Relaxed structures from a DFT study of B on Si's site next to Ga on Si's site in Si (Fd-3m)

They can include metastable forms, forms that only their symmetry keeps from distorting, and reference structures, such as a clean host or a free molecule. Many lattices were held, and may come from another functional. Learned potentials proposed many of the starting structures, and made any amorphous part.

A supercell with the defect (1 B, 1 Ga and 214 Si atoms, charge -1, net moment 1 μB), relaxed in HSE06:
216
Lattice="16.3327 0 0 0 0 16.3327 0 -16.3327 0" pbc="T T T"
Si 0.679 -15.655 0.677
Si 6.118 -15.654 0.672
Si 11.574 -15.654 0.675
Si 3.401 -12.932 0.679
Si 8.849 -12.933 0.679
Si 14.293 -12.936 0.675
Si 0.679 -10.215 0.674
Si 6.124 -10.208 0.681
Si 11.573 -10.21 0.678
Si 3.401 -7.484 0.683
Si 8.848 -7.486 0.68
Si 14.294 -7.48 0.671
Si 0.679 -4.76 0.678
Si 6.124 -4.762 0.683
Si 11.571 -4.761 0.677
Si 3.4 -2.041 0.679
Si 8.853 -2.039 0.674
Si 14.293 -2.04 0.677
Si 4.763 -14.292 2.041
Si 10.211 -14.293 2.041
Si 15.652 -14.294 2.042
Si 2.04 -11.565 2.039
Si 7.486 -11.57 2.041
Si 12.933 -11.573 2.041
Si 4.762 -8.845 2.044
Si 10.209 -8.848 2.041
Si 15.65 -8.848 2.04
Si 2.038 -6.12 2.045
Si 7.484 -6.124 2.043
Si 12.932 -6.124 2.039
Si 4.76 -3.399 2.045
Si 10.204 -3.401 2.037
Si 15.652 -3.4 2.043
Si 2.039 -0.681 2.044
Si 7.488 -0.679 2.039
Si 12.932 -0.68 2.042
Si 3.401 -15.651 3.405
Si 8.855 -15.654 3.409
Si 14.295 -15.657 3.409
Si 0.68 -12.924 3.397
Si 6.124 -12.931 3.403
Si 11.574 -12.935 3.406
Si 3.401 -10.205 3.405
Si 8.847 -10.208 3.403
Si 14.294 -10.217 3.409
Si 0.676 -7.481 3.408
Si 6.121 -7.483 3.406
Si 11.57 -7.486 3.402
Si 3.394 -4.755 3.413
Si 8.844 -4.762 3.404
Si 14.289 -4.762 3.404
Si 0.676 -2.038 3.409
Si 6.122 -2.037 3.405
Si 11.561 -2.041 3.396
Si 2.036 -14.281 4.755
Si 7.487 -14.292 4.764
Si 12.934 -14.296 4.773
Si 4.763 -11.567 4.765
Si 10.209 -11.57 4.764
Si 15.65 -11.586 4.781
Si 2.038 -8.842 4.769
Si 7.483 -8.845 4.765
Si 12.932 -8.848 4.765
Si 4.758 -6.119 4.769
Si 10.206 -6.125 4.764
Si 15.653 -6.111 4.777
Si 2.032 -3.392 4.784
Si 7.481 -3.399 4.768
Si 12.916 -3.398 4.752
Si 4.753 -0.682 4.774
Si 10.223 -0.678 4.779
Si 15.652 -0.681 4.781
Si 6.122 -15.651 6.126
Si 0.695 -15.639 6.123
Si 3.403 -12.93 6.124
Si 8.849 -12.932 6.127
Si 0.68 -10.21 6.129
Si 6.123 -10.205 6.127
Si 11.571 -10.211 6.127
Si 3.393 -7.474 6.135
Si 8.844 -7.485 6.127
Si 14.29 -7.483 6.127
Si 6.115 -4.755 6.133
Si 11.568 -4.765 6.123
Si 14.273 -2.055 6.12
Si 8.849 -2.041 6.128
Si 11.599 -15.66 6.155
Si 14.299 -12.963 6.157
Si 0.657 -4.731 6.155
Si 3.376 -2.019 6.151
Si 4.772 -14.281 7.491
Si 10.213 -14.294 7.486
Si 15.647 -14.345 7.534
Si 2.039 -11.574 7.488
Si 7.489 -11.565 7.488
Si 12.934 -11.576 7.487
Si 4.758 -8.842 7.49
Si 10.205 -8.85 7.488
Si 15.652 -8.845 7.489
Si 2.03 -6.102 7.497
Si 7.482 -6.12 7.489
Si 12.919 -6.133 7.491
Si 4.743 -3.392 7.495
Si 10.211 -3.401 7.487
Si 15.613 -3.365 7.52
Si 7.484 -0.68 7.488
Si 12.98 -0.676 7.532
Si 2.01 -0.649 7.517
Si 8.85 -15.654 8.848
Si 3.404 -15.638 8.832
Si 11.593 -12.955 8.848
Si 0.683 -12.947 8.845
Si 6.13 -12.924 8.847
Si 3.399 -10.211 8.848
Si 8.853 -10.215 8.848
Si 14.294 -10.212 8.849
Si 11.563 -7.491 8.847
Si 8.849 -4.76 8.848
Si 14.275 -4.763 8.834
Si 11.582 -2.044 8.844
Si 0.676 -7.478 8.851
Si 6.12 -7.481 8.851
Si 3.372 -4.731 8.87
Si 6.119 -2.038 8.851
Si 14.44 -15.805 8.987
Ga 0.545 -1.901 8.982
Si 1.993 -14.345 10.214
Si 7.484 -14.294 10.207
Si 12.972 -14.335 10.19
Si 4.747 -11.586 10.21
Si 10.223 -11.583 10.206
Si 15.656 -11.579 10.205
Si 2.039 -8.845 10.208
Si 7.487 -8.848 10.21
Si 12.934 -8.846 10.207
Si 4.751 -6.11 10.207
Si 10.225 -6.108 10.21
Si 15.652 -6.105 10.207
Si 2.008 -3.365 10.247
Si 7.485 -3.4 10.208
Si 12.981 -3.353 10.215
Si 4.747 -0.681 10.208
Si 10.216 -0.683 10.205
B 15.536 -0.57 10.324
Si 0.54 -15.805 11.42
Si 14.436 -1.897 11.424
Si 6.118 -15.657 11.565
Si 11.589 -15.658 11.563
Si 3.37 -12.963 11.56
Si 14.298 -12.952 11.562
Si 8.852 -12.936 11.566
Si 0.679 -10.212 11.566
Si 6.118 -10.217 11.566
Si 11.576 -10.213 11.566
Si 3.4 -7.483 11.57
Si 8.857 -7.479 11.566
Si 14.296 -7.478 11.564
Si 0.693 -4.764 11.585
Si 6.124 -4.762 11.571
Si 11.601 -4.731 11.561
Si 3.408 -2.055 11.587
Si 8.85 -2.04 11.567
Si 4.754 -14.296 12.925
Si 10.216 -14.297 12.925
Si 15.67 -14.335 12.887
Si 2.04 -11.576 12.926
Si 7.486 -11.573 12.927
Si 12.937 -11.579 12.923
Si 4.763 -8.848 12.928
Si 10.213 -8.848 12.927
Si 15.653 -8.846 12.926
Si 2.036 -6.132 12.941
Si 7.488 -6.124 12.928
Si 12.935 -6.115 12.925
Si 4.775 -3.398 12.944
Si 10.215 -3.401 12.927
Si 15.645 -3.353 12.879
Si 1.995 -0.676 12.88
Si 7.485 -0.681 12.927
Si 12.969 -0.698 12.891
Si 3.372 -15.66 14.261
Si 8.851 -15.654 14.286
Si 14.297 -15.658 14.272
Si 0.679 -12.955 14.267
Si 6.121 -12.935 14.286
Si 11.574 -12.935 14.286
Si 3.4 -10.211 14.289
Si 8.849 -10.21 14.288
Si 14.294 -10.213 14.284
Si 0.68 -7.491 14.297
Si 6.125 -7.486 14.29
Si 11.575 -7.482 14.286
Si 3.404 -4.765 14.292
Si 8.85 -4.761 14.289
Si 14.299 -4.732 14.259
Si 0.683 -2.044 14.278
Si 6.132 -2.041 14.299
Si 11.591 -2.039 14.269
Si 2.041 -14.294 15.646
Si 7.486 -14.293 15.648
Si 12.936 -14.297 15.644
Si 10.21 -11.572 15.65
Si 15.653 -11.584 15.637
Si 12.933 -8.848 15.647
Si 10.21 -6.125 15.65
Si 15.65 -6.108 15.635
Si 2.04 -3.401 15.649
Si 12.933 -3.4 15.645
Si 4.747 -0.678 15.637
Si 10.221 -0.681 15.639
Si 15.655 -0.683 15.643
Si 4.763 -11.57 15.651
Si 2.04 -8.85 15.655
Si 7.486 -8.848 15.651
Si 4.763 -6.125 15.654
Si 7.49 -3.401 15.656
